Relaxed crystal structures

CdGaO(BO3) (Ccc2), relaxed in r2SCAN:
{"group": "Ccc2", "cell": {"a": 8.172, "b": 15.228, "c": 5.844}, "sites": [["Cd", "8d", 0.3588, 0.0893, 0.787], ["Ga", "8d", 0.0187, 0.2091, 0.0603], ["B", "8d", 0.2408, 0.108, 0.3269], ["O", "8d", 0.9645, 0.2754, 0.3056], ["O", "8d", 0.1986, 0.1365, 0.1097], ["O", "8d", 0.1565, 0.1331, 0.521], ["O", "8d", 0.3697, 0.0531, 0.363]]}
